Relaxed structures: R-3m Bi(01-12) on P63/mmc Co(10-11)

2 cells of Bi(01-12) on 4 of Co(10-11), with [01-1-1] along [1-210]; the film is strained by +2.9% and +0.3% in the plane and −0.6% along its normal. The learned potential PET-MAD placed the film on the substrate, for up to three pairs of terminations. DFT then relaxed up to 6 Å on each side of the interface, with the rest of the substrate held and the rest of the film rigid, and the same atoms of each slab alone.

The interface (Bi16Co56), relaxed in r2SCAN+rVV10:
72
Lattice="-4.9325 0 0 0 -9.0737 0 0 0 38.4" pbc="T T F"
Co -3.699 -5.485 7.654
Co -1.233 -5.485 7.654
Co -2.466 -0.949 7.654
Co 0 -0.949 7.654
Co -2.466 -7.586 7.968
Co 0 -7.586 7.968
Co -3.699 -3.049 7.968
Co -1.233 -3.049 7.968
Co -3.699 -9.017 9.538
Co -1.233 -9.017 9.538
Co -2.466 -4.48 9.538
Co 0 -4.48 9.538
Co -3.699 -6.581 9.852
Co -1.233 -6.581 9.852
Co -2.466 -2.044 9.852
Co 0 -2.044 9.852
Co -2.466 -8.011 11.423
Co 0 -8.011 11.423
Co -3.699 -3.474 11.423
Co -1.233 -3.474 11.423
Co -2.466 -5.575 11.737
Co 0 -5.575 11.737
Co -3.699 -1.038 11.737
Co -1.233 -1.038 11.737
Co -3.699 -7.006 13.307
Co -1.233 -7.006 13.307
Co -2.466 -2.469 13.307
Co 0 -2.469 13.307
Co -3.699 -4.57 13.621
Co -1.233 -4.57 13.621
Co -2.466 -0.033 13.621
Co 0 -0.033 13.621
Co -2.472 -6.009 15.197
Co -0.005 -6.012 15.203
Co -3.691 -1.464 15.197
Co -1.227 -1.464 15.2
Co -3.7 -8.159 15.515
Co -1.229 -8.155 15.516
Co -2.505 -3.623 15.495
Co -0.042 -3.627 15.491
Co -3.718 -4.987 17.132
Co -1.255 -5.007 17.14
Co -2.475 -0.457 17.161
Co -0.016 -0.449 17.159
Co -4.872 -7.101 17.346
Co -2.413 -7.113 17.334
Co -3.875 -2.573 17.299
Co -1.392 -2.582 17.315
Co -4.862 -3.87 19.016
Co -3.901 -8.398 19.083
Co -1.435 -8.38 19.087
Co -2.398 -3.864 19.05
Co -3.254 -6.078 19.243
Co -3.111 -1.56 19.223
Co -0.789 -6.07 19.272
Co -0.654 -1.542 19.254
Bi -4.368 -2.753 21.405
Bi -4.523 -7.264 21.455
Bi -2.043 -5.021 21.506
Bi -2.1 -0.441 21.475
Bi -1.507 -7.103 24.692
Bi -4.422 -4.846 24.7
Bi -1.503 -2.566 24.676
Bi -4.428 -0.313 24.705
Bi -1.932 -7.117 27.878
Bi -3.994 -4.847 27.876
Bi -1.932 -2.58 27.878
Bi -3.994 -0.31 27.876
Bi -1.55 -7.112 30.925
Bi -4.457 -4.845 30.931
Bi -1.55 -2.575 30.925
Bi -4.457 -0.308 30.931

The strained slab of R-3m Bi(01-12) alone (Bi16), relaxed in r2SCAN+rVV10:
16
Lattice="-4.9325 0 0 0 -9.0737 0 0 0 23.04" pbc="T T F"
Bi -1.728 -7.147 6.801
Bi -3.748 -4.879 6.774
Bi -1.728 -2.61 6.801
Bi -3.747 -0.342 6.774
Bi -1.309 -7.147 9.827
Bi -4.185 -4.879 9.814
Bi -1.309 -2.61 9.827
Bi -4.185 -0.342 9.814
Bi -1.911 -7.135 13.255
Bi -3.973 -4.864 13.253
Bi -1.911 -2.598 13.255
Bi -3.973 -0.327 13.253
Bi -1.53 -7.129 16.302
Bi -4.436 -4.862 16.308
Bi -1.53 -2.592 16.302
Bi -4.436 -0.326 16.308
